Relaxed structures: Pmmn TaNi3(100) on P63/mmc Cd(0001)

2 cells of TaNi3(100) on 6 of Cd(0001), with [010] along [1-100]; the film is strained by +2.4% and −0.5% in the plane and −0.5% along its normal. The learned potential PET-MAD placed the film on the substrate, for up to three pairs of terminations. DFT then relaxed up to 6 Å on each side of the interface, with the rest of the substrate held and the rest of the film rigid, and the same atoms of each slab alone.

The interface (30 Cd, 36 Ni and 12 Ta atoms), relaxed in r2SCAN+rVV10:
78
Lattice="0 5.1631 0 -8.9427 0 0 0 0 38.4" pbc="T T F"
Cd -7.457 0.86 7.358
Cd -4.476 0.86 7.358
Cd -1.495 0.86 7.358
Cd -5.966 3.441 7.358
Cd -2.986 3.441 7.358
Cd -0.005 3.441 7.358
Cd -5.965 1.722 10.17
Cd -2.984 1.722 10.17
Cd -0.003 1.722 10.17
Cd -7.455 4.304 10.17
Cd -4.474 4.304 10.17
Cd -1.493 4.304 10.17
Cd -7.452 0.861 12.893
Cd -4.471 0.861 12.893
Cd -1.49 0.861 12.893
Cd -5.962 3.442 12.893
Cd -2.981 3.442 12.893
Cd 0 3.442 12.893
Cd -4.534 4.329 15.433
Cd -1.413 4.336 15.437
Cd -2.978 1.648 15.486
Cd -7.448 4.317 15.648
Cd -5.951 1.732 15.704
Cd -0.011 1.734 15.721
Cd -2.969 3.509 17.702
Cd -5.853 3.512 18.25
Cd -7.431 0.915 18.328
Cd -0.083 3.516 18.275
Cd -4.413 0.933 18.415
Cd -1.536 0.938 18.486
Ni -5.223 2.232 20.639
Ta -2.935 3.541 20.622
Ni -5.221 4.836 20.637
Ni -3 0.961 20.723
Ni -0.711 2.228 20.67
Ni -0.711 4.841 20.667
Ni -7.511 0.961 20.844
Ta -7.415 3.542 20.764
Ta -1.521 0.956 22.749
Ni -3.73 2.258 22.713
Ni -5.88 3.537 22.743
Ni -1.434 3.538 22.707
Ni -3.731 4.82 22.714
Ta -5.969 0.955 22.75
Ni -8.213 2.251 22.791
Ni -8.212 4.826 22.79
Ni -7.495 0.957 24.844
Ni -3.025 0.956 24.825
Ni -5.155 2.259 24.828
Ni -0.7 2.26 24.833
Ta -2.893 3.538 24.818
Ni -5.154 4.818 24.828
Ni -0.7 4.818 24.833
Ta -7.36 3.538 24.851
Ta -5.982 0.958 26.914
Ta -1.511 0.958 26.914
Ni -8.188 2.239 26.924
Ni -3.717 2.239 26.924
Ni -5.854 3.539 26.92
Ni -1.383 3.539 26.92
Ni -8.188 4.835 26.924
Ni -3.717 4.835 26.924
Ni -7.461 0.956 29.008
Ni -2.989 0.956 29.008
Ni -5.155 2.244 28.997
Ni -0.683 2.244 28.997
Ta -7.352 3.538 29.019
Ta -2.881 3.538 29.019
Ni -5.154 4.831 28.997
Ni -0.683 4.831 28.997
Ta -5.977 0.955 30.983
Ta -1.506 0.955 30.983
Ni -8.171 2.284 31.058
Ni -3.7 2.284 31.058
Ni -5.907 3.536 31.06
Ni -1.435 3.536 31.06
Ni -8.171 4.79 31.058
Ni -3.7 4.79 31.058

The strained slab of Pmmn TaNi3(100) alone (36 Ni and 12 Ta atoms), relaxed in r2SCAN+rVV10:
48
Lattice="0 5.1631 0 -8.9427 0 0 0 0 24" pbc="T T F"
Ni -7.444 0.958 6.801
Ni -2.973 0.958 6.801
Ni -5.197 2.187 6.823
Ni -0.725 2.187 6.823
Ni -5.196 4.893 6.823
Ni -0.725 4.893 6.823
Ta -7.381 3.54 6.889
Ta -2.91 3.54 6.889
Ta -5.993 0.958 8.856
Ta -1.522 0.958 8.856
Ni -8.185 2.249 8.878
Ni -3.713 2.249 8.878
Ni -5.877 3.54 8.858
Ni -1.405 3.54 8.858
Ni -8.185 4.83 8.878
Ni -3.713 4.83 8.878
Ni -5.159 2.258 10.949
Ni -0.688 2.258 10.949
Ni -5.159 4.822 10.948
Ni -0.688 4.822 10.948
Ni -7.501 0.958 10.954
Ni -3.029 0.958 10.954
Ta -7.368 3.54 10.959
Ta -2.897 3.54 10.959
Ta -5.988 0.959 13.032
Ta -1.517 0.959 13.032
Ni -8.194 2.24 13.043
Ni -3.723 2.24 13.043
Ni -5.86 3.54 13.039
Ni -1.389 3.54 13.039
Ni -8.194 4.837 13.043
Ni -3.723 4.837 13.043
Ni -7.466 0.957 15.126
Ni -2.995 0.957 15.126
Ni -5.16 2.245 15.116
Ni -0.689 2.245 15.116
Ta -7.358 3.54 15.138
Ta -2.887 3.54 15.138
Ni -5.16 4.832 15.116
Ni -0.689 4.832 15.116
Ta -5.983 0.957 17.101
Ta -1.512 0.957 17.101
Ni -8.177 2.285 17.177
Ni -3.706 2.285 17.177
Ni -5.912 3.537 17.178
Ni -1.441 3.537 17.178
Ni -8.177 4.791 17.177
Ni -3.705 4.791 17.177
